Relaxed structures: P63/mmc NbSe2(0001) on P4/mmm TaRu(101)

8 cells of NbSe2(0001) on 6 of TaRu(101), with [1-100] along [010]; the film is strained by +1.3% and −1.7% in the plane and +0.2% along its normal. The learned potential PET-MAD placed the film on the substrate, for up to three pairs of terminations. DFT then relaxed up to 6 Å on each side of the interface, with the rest of the substrate held and the rest of the film rigid, and the same atoms of each slab alone.

The interface (16 Nb, 36 Ru, 32 Se and 36 Ta atoms), relaxed in r2SCAN+rVV10:
120
Lattice="6.0837 0 0 0 13.6375 0 0 0 38.4" pbc="T T F"
Ta 0.001 3.039 7.596
Ta 3.042 3.039 7.596
Ta 0.001 7.584 7.596
Ta 3.042 7.584 7.596
Ta 0.001 12.13 7.596
Ta 3.042 12.13 7.596
Ru 1.524 0.77 7.807
Ru 4.566 0.77 7.807
Ru 1.524 5.316 7.807
Ru 4.566 5.316 7.807
Ru 1.524 9.862 7.807
Ru 4.566 9.862 7.807
Ta 0 0.764 9.847
Ta 3.042 0.764 9.847
Ta 0 5.31 9.847
Ta 3.042 5.31 9.847
Ta 0 9.856 9.847
Ta 3.042 9.856 9.847
Ru 1.519 3.041 9.86
Ru 4.561 3.041 9.86
Ru 1.519 7.587 9.86
Ru 4.561 7.587 9.86
Ru 1.519 12.132 9.86
Ru 4.561 12.132 9.86
Ru 1.521 0.712 12.126
Ru 4.563 0.712 12.126
Ta 0 2.985 12.126
Ta 3.042 2.985 12.126
Ru 1.521 5.258 12.126
Ru 4.563 5.258 12.126
Ta 0 7.531 12.126
Ta 3.042 7.531 12.126
Ru 1.521 9.804 12.126
Ru 4.563 9.804 12.126
Ta 0 12.077 12.126
Ta 3.042 12.077 12.126
Ru 1.514 2.922 14.245
Ru 4.562 2.917 14.236
Ru 1.516 7.459 14.241
Ru 4.557 7.461 14.234
Ru 1.515 12.015 14.226
Ru 4.553 12.02 14.243
Ta 3.034 0.596 14.48
Ta 6.08 0.601 14.472
Ta 0.001 5.135 14.479
Ta 3.044 5.139 14.469
Ta 3.037 9.682 14.473
Ta 6.077 9.681 14.471
Ta 6.062 2.422 16.595
Ta 3.021 2.46 16.596
Ta 3.01 6.944 16.596
Ta 6.059 6.98 16.59
Ta 3.016 11.519 16.57
Ta 6.047 11.516 16.582
Ru 1.477 0.063 16.788
Ru 4.541 0.113 16.789
Ru 1.516 4.634 16.811
Ru 4.528 4.643 16.783
Ru 4.538 9.142 16.803
Ru 1.48 9.198 16.775
Ru 4.529 11.456 18.629
Ru 1.484 2.358 18.684
Ru 4.521 2.364 18.723
Ru 1.482 6.915 18.686
Ru 4.518 6.893 18.733
Ru 1.485 11.439 18.742
Ta 3.034 0.163 18.948
Ta 0.028 4.66 18.917
Ta 3.027 9.15 18.954
Ta 6.053 0.033 19.116
Ta 6.045 9.263 19.098
Ta 3.021 4.651 19.264
Se 1.215 1.333 21.107
Se 1.211 7.976 21.1
Se 4.258 2.916 21.174
Se 4.256 6.398 21.188
Se 4.198 9.79 21.193
Se 1.222 11.476 21.21
Se 4.192 13.153 21.192
Se 1.106 4.647 21.281
Nb 3.196 4.653 22.817
Nb 0.166 9.733 22.817
Nb 0.163 13.216 22.813
Nb 3.204 1.242 22.884
Nb 0.152 2.926 22.93
Nb 0.16 6.379 22.926
Nb 3.195 8.07 22.884
Nb 3.213 11.473 22.913
Se 1.197 1.22 24.526
Se 4.205 2.962 24.52
Se 1.205 4.654 24.541
Se 4.207 6.348 24.515
Se 1.194 8.087 24.529
Se 4.261 9.764 24.522
Se 1.159 11.475 24.477
Se 4.261 13.182 24.522
Se 5.289 1.244 27.549
Se 2.247 2.949 27.549
Se 5.289 4.653 27.549
Se 2.247 6.358 27.549
Se 5.289 8.063 27.549
Se 2.247 9.767 27.549
Se 5.289 11.472 27.549
Se 2.247 13.177 27.549
Nb 3.276 1.245 29.2
Nb 0.234 2.95 29.2
Nb 3.276 4.654 29.2
Nb 0.234 6.359 29.2
Nb 3.276 8.064 29.2
Nb 0.234 9.768 29.2
Nb 3.276 11.473 29.2
Nb 0.234 13.178 29.2
Se 5.29 1.244 30.869
Se 2.248 2.949 30.869
Se 5.29 4.653 30.869
Se 2.248 6.358 30.869
Se 5.29 8.063 30.869
Se 2.248 9.768 30.869
Se 5.29 11.472 30.869
Se 2.248 13.177 30.869

The strained slab of P63/mmc NbSe2(0001) alone (16 Nb and 32 Se atoms), relaxed in r2SCAN+rVV10:
48
Lattice="6.0837 0 0 0 13.6375 0 0 0 23.04" pbc="T T F"
Se 1.135 1.245 6.691
Se 4.176 2.95 6.691
Se 1.135 4.655 6.691
Se 4.176 6.359 6.691
Se 1.135 8.064 6.691
Se 4.176 9.769 6.691
Se 1.135 11.473 6.691
Se 4.176 13.178 6.691
Nb 3.156 1.245 8.364
Nb 0.114 2.95 8.364
Nb 3.156 4.655 8.364
Nb 0.114 6.359 8.364
Nb 3.156 8.064 8.364
Nb 0.114 9.769 8.364
Nb 3.156 11.474 8.364
Nb 0.114 13.178 8.364
Se 1.137 1.245 10.02
Se 4.179 2.95 10.02
Se 1.137 4.654 10.02
Se 4.179 6.359 10.02
Se 1.137 8.064 10.02
Se 4.179 9.769 10.02
Se 1.137 11.473 10.02
Se 4.179 13.178 10.02
Se 5.177 1.239 12.994
Se 2.135 2.944 12.994
Se 5.177 4.648 12.994
Se 2.135 6.353 12.994
Se 5.177 8.058 12.994
Se 2.135 9.762 12.994
Se 5.177 11.467 12.994
Se 2.135 13.172 12.994
Nb 3.163 1.24 14.645
Nb 0.122 2.945 14.645
Nb 3.163 4.649 14.645
Nb 0.122 6.354 14.645
Nb 3.163 8.059 14.645
Nb 0.122 9.764 14.645
Nb 3.163 11.468 14.645
Nb 0.122 13.173 14.645
Se 5.178 1.239 16.315
Se 2.136 2.944 16.315
Se 5.178 4.649 16.315
Se 2.136 6.353 16.315
Se 5.178 8.058 16.315
Se 2.136 9.763 16.315
Se 5.178 11.467 16.315
Se 2.136 13.172 16.315
